Relaxed structures: Fm-3m CaF2(110) on F-43m AlP(110)

1 cell of CaF2(110) on 1 of AlP(110), with [1-10] along [1-10]; the film is strained by +0.7% and +0.7% in the plane and −0.6% along its normal. The learned potential PET-MAD placed the film on the substrate, for up to three pairs of terminations. DFT then relaxed up to 6 Å on each side of the interface, with the rest of the substrate held and the rest of the film rigid, and the same atoms of each slab alone.

The interface (10 Al, 10 Ca, 20 F and 10 P atoms), relaxed in r2SCAN+rVV10:
50
Lattice="3.8633 0 0 0 5.4636 0 0 0 50.4" pbc="T T F"
P 3.858 1.223 6.649
Al 1.927 2.326 7.257
Al 3.863 0.003 8.671
P 1.93 4.099 8.766
P 0 1.342 10.665
Al 1.933 2.717 10.703
Al 0 0 12.611
P 1.932 4.098 12.611
P 0 1.366 14.543
Al 1.932 2.732 14.543
Al 0 0 16.475
P 1.932 4.098 16.475
P 0 1.366 18.406
Al 1.932 2.732 18.406
Al 0.001 0.003 20.346
P 1.933 4.094 20.339
P 0.002 1.366 22.298
Al 1.934 2.744 22.285
Al 0.003 5.295 24.095
P 1.935 4.019 24.258
F 0.004 0.761 25.658
Ca 1.937 2.123 26.398
F 0.005 3.073 26.872
F 1.937 0.648 28.171
Ca 0.006 4.674 28.393
F 1.937 3.451 28.515
F 0.006 0.607 30.226
Ca 1.938 1.983 30.256
F 0.006 3.318 30.313
F 1.938 0.601 32.17
F 1.938 3.345 32.169
Ca 0.006 4.704 32.169
F 0.007 0.613 34.076
Ca 1.938 1.973 34.076
F 0.006 3.333 34.076
F 1.938 0.601 35.983
F 1.938 3.345 35.983
Ca 0.006 4.704 35.983
F 0.007 0.613 37.89
Ca 1.938 1.973 37.89
F 0.006 3.333 37.89
F 1.939 0.602 39.807
F 1.939 3.342 39.807
Ca 0.007 4.704 39.77
F 0.009 0.62 41.678
F 0.009 3.324 41.678
Ca 1.939 1.971 41.784
Ca 0.009 4.702 43.44
F 1.942 0.525 43.62
F 1.941 3.416 43.628

The strained slab of Fm-3m CaF2(110) alone (10 Ca and 20 F atoms), relaxed in r2SCAN+rVV10:
30
Lattice="3.8633 0 0 0 5.4636 0 0 0 30.24" pbc="T T F"
F 0.013 0.669 6.543
F 0.013 3.253 6.544
Ca 1.945 1.96 6.708
Ca 0.013 4.692 8.375
F 1.944 0.582 8.476
F 1.944 3.338 8.476
F 0.012 0.598 10.35
F 0.012 3.322 10.35
Ca 1.944 1.96 10.384
F 1.943 0.588 12.261
F 1.943 3.332 12.261
Ca 0.011 4.692 12.261
F 0.012 0.6 14.168
Ca 1.943 1.96 14.168
F 0.011 3.32 14.168
F 1.943 0.588 16.075
F 1.943 3.332 16.074
Ca 0.011 4.692 16.074
F 0.012 0.6 17.981
Ca 1.943 1.96 17.981
F 0.011 3.32 17.982
F 1.944 0.59 19.898
F 1.944 3.329 19.899
Ca 0.012 4.691 19.862
F 0.014 0.607 21.769
F 0.014 3.311 21.77
Ca 1.944 1.959 21.876
Ca 0.014 4.69 23.532
F 1.947 0.512 23.712
F 1.946 3.403 23.719
